Relaxed structures: Fm-3m TiN(100) on P63mc CdSe(10-10)

10 cells of TiN(100) on 3 of CdSe(10-10), with [001] along [1-210]; the film is strained by +2.3% and −0.1% in the plane and −0.2% along its normal. The learned potential PET-MAD placed the film on the substrate, for up to three pairs of terminations. DFT then relaxed up to 6 Å on each side of the interface, with the rest of the substrate held and the rest of the film rigid, and the same atoms of each slab alone.

The interface (36 Cd, 60 N, 36 Se and 60 Ti atoms), relaxed in r2SCAN+rVV10:
192
Lattice="4.3285 0 0 0 21.146 0 0 0 48" pbc="T T F"
Se 2.163 4.154 7.337
Se 2.163 11.203 7.337
Se 2.163 18.252 7.337
Cd 2.167 6.535 8.174
Cd 2.167 13.584 8.174
Cd 2.167 20.633 8.174
Cd 0 3.524 8.686
Cd 0 10.572 8.686
Cd 0 17.621 8.686
Se 0.001 0.805 8.805
Se 0.001 7.853 8.805
Se 0.001 14.902 8.805
Se 4.328 4.354 11.239
Se 4.328 11.402 11.239
Se 4.328 18.451 11.239
Cd 0.001 7.003 11.325
Cd 0.001 14.052 11.325
Cd 0.001 21.1 11.325
Se 2.164 0.87 12.517
Cd 2.164 3.523 12.517
Se 2.164 7.919 12.517
Cd 2.164 10.571 12.517
Se 2.164 14.967 12.517
Cd 2.164 17.62 12.517
Cd 2.164 -0.002 15.016
Se 2.164 4.394 15.016
Cd 2.164 7.047 15.016
Se 2.164 11.443 15.016
Cd 2.164 14.096 15.016
Se 2.164 18.492 15.016
Se 0 0.87 16.266
Cd 0 3.523 16.266
Se 0 7.919 16.266
Cd 0 10.571 16.266
Se 0 14.967 16.266
Cd 0 17.62 16.266
Cd 0 -0.002 18.765
Se 0 4.394 18.765
Cd 0 7.047 18.765
Se 0 11.443 18.765
Cd 0 14.096 18.765
Se 0 18.492 18.765
Se 2.164 0.87 20.014
Cd 2.164 3.523 20.014
Se 2.164 7.919 20.014
Cd 2.164 10.571 20.014
Se 2.164 14.967 20.014
Cd 2.164 17.62 20.014
Cd 2.164 -0.002 22.513
Se 2.164 4.394 22.513
Cd 2.164 7.047 22.513
Se 2.164 11.443 22.513
Cd 2.164 14.096 22.513
Se 2.164 18.492 22.513
Se 0 7.986 23.639
Cd 0 3.407 23.687
Se 0 14.997 23.749
Se 0 0.783 23.778
Cd 0 10.638 23.77
Cd 0 17.681 23.842
Cd 0.001 6.922 25.996
Se 0.001 4.311 26.19
Cd 0.002 13.924 26.163
Se 0 11.254 26.321
Cd 4.328 0.167 26.372
Se 0 18.557 26.408
Cd 2.163 10.035 27.321
Se 2.164 1.204 27.411
Se 2.165 7.355 27.395
Se 2.166 14.744 27.402
Cd 2.165 17.337 27.375
Cd 2.165 3.888 27.564
N 2.168 4.207 29.93
N 2.168 16.918 30.008
Ti 2.168 1.969 30.124
N 0.004 2.061 30.082
N 0.004 6.354 30.067
Ti 2.168 6.437 30.103
N 0.004 10.568 30.103
N 2.168 12.656 30.1
Ti 2.168 14.744 30.12
N 0.004 14.774 30.098
N 0.004 19.009 30.094
Ti 0.004 4.218 30.159
Ti 0.004 8.47 30.218
N 2.168 8.478 30.185
Ti 2.168 10.576 30.234
Ti 0.004 12.654 30.208
Ti 0.004 16.896 30.202
Ti 2.168 19.039 30.238
Ti 0.004 21.097 30.229
N 2.168 21.07 30.176
N 0.004 4.207 32.134
Ti 0.004 2.11 32.2
N 2.168 2.094 32.163
Ti 2.168 4.197 32.159
Ti 0.004 6.31 32.194
N 2.168 6.316 32.154
N 0.004 8.441 32.19
Ti 2.168 8.441 32.242
N 2.168 10.56 32.205
N 0.004 12.672 32.185
Ti 2.168 12.693 32.234
Ti 0.004 14.784 32.21
N 2.168 14.782 32.175
N 0.004 16.888 32.171
Ti 2.168 16.871 32.212
Ti 0.004 18.991 32.243
N 2.168 18.999 32.196
N 0.004 21.119 32.197
Ti 0.004 10.561 32.252
Ti 2.168 21.132 32.259
N 0.005 2.092 34.312
Ti 2.169 2.091 34.267
Ti 0.004 4.212 34.255
N 2.168 4.207 34.286
N 0.005 6.32 34.309
Ti 2.169 6.316 34.27
Ti 0.004 8.427 34.289
N 2.169 8.433 34.333
N 0.005 10.55 34.335
Ti 2.169 10.552 34.3
Ti 0.005 12.668 34.285
N 2.169 12.665 34.327
N 0.004 14.78 34.319
Ti 2.168 14.779 34.279
Ti 0.005 16.893 34.277
N 2.169 16.891 34.311
N 0.005 19.007 34.331
Ti 2.169 19.008 34.291
Ti 0.004 21.121 34.293
N 2.169 21.123 34.339
Ti 0.004 2.091 36.413
N 2.17 2.09 36.385
N 0.006 4.205 36.385
Ti 2.168 4.206 36.413
Ti 0.004 6.32 36.413
N 2.17 6.319 36.385
N 0.006 8.434 36.385
Ti 2.168 8.435 36.413
Ti 0.004 10.55 36.413
N 2.17 10.549 36.385
N 0.006 12.663 36.385
Ti 2.168 12.664 36.413
Ti 0.004 14.779 36.413
N 2.17 14.778 36.385
N 0.006 16.892 36.385
Ti 2.168 16.893 36.413
Ti 0.004 19.008 36.413
N 2.17 19.007 36.385
N 0.006 21.122 36.385
Ti 2.168 21.123 36.413
N 0.006 2.089 38.506
Ti 2.17 2.089 38.486
Ti 0.005 4.204 38.486
N 2.171 4.203 38.506
N 0.006 6.318 38.506
Ti 2.17 6.318 38.486
Ti 0.005 8.433 38.486
N 2.171 8.433 38.506
N 0.006 10.547 38.506
Ti 2.17 10.547 38.486
Ti 0.005 12.662 38.486
N 2.171 12.662 38.506
N 0.006 14.776 38.506
Ti 2.17 14.777 38.486
Ti 0.005 16.891 38.486
N 2.171 16.891 38.506
N 0.006 19.006 38.506
Ti 2.17 19.006 38.486
Ti 0.005 21.12 38.486
N 2.171 21.12 38.506
Ti 0.007 2.088 40.477
Ti 2.172 4.203 40.477
Ti 0.007 6.317 40.477
Ti 2.172 8.432 40.477
Ti 0.007 10.547 40.477
Ti 2.172 12.661 40.477
Ti 0.007 14.776 40.477
Ti 2.172 16.89 40.477
Ti 0.007 19.005 40.477
Ti 2.172 21.12 40.477
N 2.172 2.091 40.648
N 0.008 4.205 40.648
N 2.172 6.32 40.648
N 0.008 8.434 40.648
N 2.172 10.549 40.648
N 0.008 12.664 40.648
N 2.172 14.778 40.648
N 0.008 16.893 40.648
N 2.172 19.007 40.648
N 0.008 21.122 40.648

The strained slab of Fm-3m TiN(100) alone (60 N and 60 Ti atoms), relaxed in r2SCAN+rVV10:
120
Lattice="4.3285 0 0 0 21.146 0 0 0 24" pbc="T T F"
N 0.006 2.08 6.713
N 2.171 4.194 6.713
N 0.006 6.309 6.713
N 2.171 8.424 6.713
N 0.006 10.538 6.713
N 2.171 12.653 6.713
N 0.006 14.767 6.713
N 2.171 16.882 6.713
N 0.006 18.997 6.713
N 2.171 21.111 6.713
Ti 2.171 2.079 6.874
Ti 0.006 4.194 6.874
Ti 2.17 6.309 6.874
Ti 0.007 8.423 6.874
Ti 2.171 10.538 6.874
Ti 0.006 12.653 6.874
Ti 2.171 14.767 6.874
Ti 0.006 16.882 6.874
Ti 2.171 18.996 6.874
Ti 0.006 21.111 6.874
N 2.171 2.08 8.839
N 0.007 4.194 8.839
N 2.171 6.309 8.839
N 0.006 8.424 8.839
N 2.171 10.538 8.839
N 0.006 12.653 8.839
N 2.171 14.768 8.839
N 0.006 16.882 8.839
N 2.171 18.997 8.839
N 0.007 21.111 8.839
Ti 0.007 2.08 8.886
Ti 2.171 4.194 8.886
Ti 0.007 6.309 8.886
Ti 2.171 8.424 8.886
Ti 0.007 10.539 8.886
Ti 2.171 12.653 8.886
Ti 0.007 14.768 8.886
Ti 2.171 16.882 8.886
Ti 0.007 18.997 8.886
Ti 2.171 21.111 8.886
Ti 2.171 2.08 10.932
Ti 0.007 4.194 10.932
Ti 2.171 6.309 10.932
Ti 0.007 8.424 10.932
Ti 2.171 10.538 10.932
Ti 0.007 12.653 10.932
Ti 2.171 14.767 10.932
Ti 0.007 16.882 10.932
Ti 2.171 18.997 10.932
Ti 0.007 21.111 10.932
N 0.006 2.08 10.979
N 2.171 4.194 10.979
N 0.006 6.309 10.979
N 2.172 8.424 10.979
N 0.006 10.538 10.979
N 2.171 12.653 10.979
N 0.006 14.768 10.979
N 2.171 16.882 10.979
N 0.007 18.997 10.979
N 2.171 21.111 10.979
N 2.173 2.08 13.04
N 0.008 4.195 13.04
N 2.173 6.309 13.04
N 0.008 8.424 13.04
N 2.173 10.538 13.04
N 0.008 12.653 13.04
N 2.173 14.768 13.04
N 0.008 16.882 13.04
N 2.173 18.997 13.04
N 0.008 21.111 13.04
Ti 0.006 2.081 13.068
Ti 2.17 4.196 13.068
Ti 0.006 6.31 13.068
Ti 2.17 8.425 13.068
Ti 0.006 10.539 13.068
Ti 2.17 12.654 13.068
Ti 0.006 14.768 13.068
Ti 2.17 16.883 13.068
Ti 0.006 18.998 13.068
Ti 2.17 21.112 13.068
Ti 2.172 2.079 15.142
Ti 0.007 4.193 15.142
Ti 2.172 6.308 15.142
Ti 0.007 8.422 15.142
Ti 2.172 10.537 15.142
Ti 0.007 12.652 15.142
Ti 2.172 14.766 15.142
Ti 0.007 16.881 15.142
Ti 2.172 18.995 15.142
Ti 0.007 21.11 15.142
N 0.009 2.079 15.162
N 2.173 4.193 15.162
N 0.009 6.308 15.162
N 2.173 8.422 15.162
N 0.009 10.537 15.162
N 2.173 12.651 15.162
N 0.009 14.766 15.162
N 2.173 16.881 15.162
N 0.009 18.995 15.162
N 2.173 21.11 15.162
Ti 0.009 2.078 17.132
Ti 2.174 4.193 17.132
Ti 0.009 6.307 17.132
Ti 2.174 8.422 17.132
Ti 0.009 10.536 17.132
Ti 2.174 12.651 17.132
Ti 0.009 14.766 17.132
Ti 2.174 16.88 17.132
Ti 0.009 18.995 17.132
Ti 2.174 21.109 17.132
N 2.175 2.08 17.303
N 0.01 4.195 17.303
N 2.175 6.309 17.303
N 0.01 8.424 17.303
N 2.175 10.539 17.303
N 0.01 12.653 17.303
N 2.175 14.768 17.303
N 0.01 16.882 17.303
N 2.175 18.997 17.303
N 0.01 21.112 17.303
